Relaxed structures: CsCl2

A uniaxial stress strained CsCl2 along [100]. Positive strain is tensile. The atoms and the rest of the lattice relaxed, so that the only stress is the imposed one.

CsCl2 (I4/mmm), relaxed in AM05 (VASP):
{"group": "I4/mmm", "cell": {"a": 4.853, "c": 21.032}, "sites": [["Cl", "4e", 0, 0, 0.3188], ["Cl", "4e", 0, 0, 0.449], ["Cs", "4e", 0, 0, 0.1534]]}

CsCl2 (I4/mmm), relaxed in optB88-vdW (CP2K):
{"group": "I4/mmm", "cell": {"a": 4.682, "c": 20.449}, "sites": [["Cl", "4e", 0, 0, 0.3112], ["Cl", "4e", 0, 0, 0.4445], ["Cs", "4e", 0, 0, 0.1435]]}

CsCl2 (I4/mmm), -0.5% uniaxial strain along [100], relaxed in r2SCAN (our DFT code):
{"group": "Immm", "cell": {"a": 4.75, "b": 4.791, "c": 20.757}, "sites": [["Cl", "4j", 0, 0.5, 0.0523], ["Cl", "4j", 0, 0.5, 0.1849], ["Cs", "4j", 0, 0.5, 0.3513]]}

CsCl2 (I4/mmm), -0.5% uniaxial strain along [100], relaxed in PBEsol (our DFT code):
{"group": "Immm", "cell": {"a": 4.684, "b": 4.72, "c": 20.378}, "sites": [["Cl", "4j", 0, 0.5, 0.0535], ["Cl", "4j", 0, 0.5, 0.185], ["Cs", "4j", 0, 0.5, 0.3519]]}

CsCl2 (I4/mmm), -0.5% uniaxial strain along [100], relaxed in optB88-vdW (CP2K):
{"group": "Immm", "cell": {"a": 4.658, "b": 4.697, "c": 20.447}, "sites": [["Cl", "4j", 0, 0.5, 0.0555], ["Cl", "4j", 0, 0.5, 0.1888], ["Cs", "4j", 0, 0.5, 0.3566]]}

CsCl2 (I4/mmm), -1% uniaxial strain along [100], relaxed in r2SCAN (our DFT code):
{"group": "Immm", "cell": {"a": 4.726, "b": 4.805, "c": 20.752}, "sites": [["Cl", "4j", 0, 0.5, 0.0523], ["Cl", "4j", 0, 0.5, 0.1849], ["Cs", "4j", 0, 0.5, 0.3514]]}

CsCl2 (I4/mmm), -1% uniaxial strain along [100], relaxed in PBEsol (our DFT code):
{"group": "Immm", "cell": {"a": 4.66, "b": 4.733, "c": 20.373}, "sites": [["Cl", "4i", 0, 0, 0.315], ["Cl", "4i", 0, 0, 0.4464], ["Cs", "4i", 0, 0, 0.1479]]}

CsCl2 (I4/mmm), -1% uniaxial strain along [100], relaxed in optB88-vdW (CP2K):
{"group": "Immm", "cell": {"a": 4.634, "b": 4.711, "c": 20.445}, "sites": [["Cl", "4i", 0, 0, 0.3112], ["Cl", "4i", 0, 0, 0.4444], ["Cs", "4i", 0, 0, 0.1433]]}

CsCl2 (I4/mmm), -1.5% uniaxial strain along [100], relaxed in r2SCAN (our DFT code):
{"group": "Immm", "cell": {"a": 4.703, "b": 4.82, "c": 20.747}, "sites": [["Cl", "4j", 0, 0.5, 0.0524], ["Cl", "4j", 0, 0.5, 0.185], ["Cs", "4j", 0, 0.5, 0.3516]]}

CsCl2 (I4/mmm), -1.5% uniaxial strain along [100], relaxed in PBEsol (our DFT code):
{"group": "Immm", "cell": {"a": 4.636, "b": 4.746, "c": 20.368}, "sites": [["Cl", "4i", 0, 0, 0.3149], ["Cl", "4i", 0, 0, 0.4464], ["Cs", "4i", 0, 0, 0.1478]]}

CsCl2 (I4/mmm), -1.5% uniaxial strain along [100], relaxed in AM05 (VASP):
{"group": "Immm", "cell": {"a": 4.78, "b": 4.886, "c": 21.013}, "sites": [["Cl", "4i", 0, 0, 0.3187], ["Cl", "4i", 0, 0, 0.4489], ["Cs", "4i", 0, 0, 0.1529]]}

CsCl2 (I4/mmm), -1.5% uniaxial strain along [100], relaxed in optB88-vdW (CP2K):
{"group": "Immm", "cell": {"a": 4.611, "b": 4.726, "c": 20.443}, "sites": [["Cl", "4j", 0, 0.5, 0.0556], ["Cl", "4j", 0, 0.5, 0.1889], ["Cs", "4j", 0, 0.5, 0.3568]]}

CsCl2 (I4/mmm), -1.5% uniaxial strain along [100], other dimensions held, relaxed in r2SCAN (our DFT code):
{"group": "Immm", "cell": {"a": 4.703, "b": 4.774, "c": 20.762}, "sites": [["Cl", "4i", 0, 0, 0.315], ["Cl", "4i", 0, 0, 0.4476], ["Cs", "4i", 0, 0, 0.148]]}

CsCl2 (I4/mmm), -1.5% uniaxial strain along [100], other dimensions held, relaxed in PBEsol (our DFT code):
{"group": "Immm", "cell": {"a": 4.636, "b": 4.707, "c": 20.383}, "sites": [["Cl", "4i", 0, 0, 0.3149], ["Cl", "4i", 0, 0, 0.4464], ["Cs", "4i", 0, 0, 0.1474]]}

CsCl2 (I4/mmm), -1.5% uniaxial strain along [100], other dimensions held, relaxed in optB88-vdW (CP2K):
{"group": "Immm", "cell": {"a": 4.611, "b": 4.681, "c": 20.444}, "sites": [["Cl", "4j", 0, 0.5, 0.0556], ["Cl", "4j", 0, 0.5, 0.189], ["Cs", "4j", 0, 0.5, 0.3572]]}
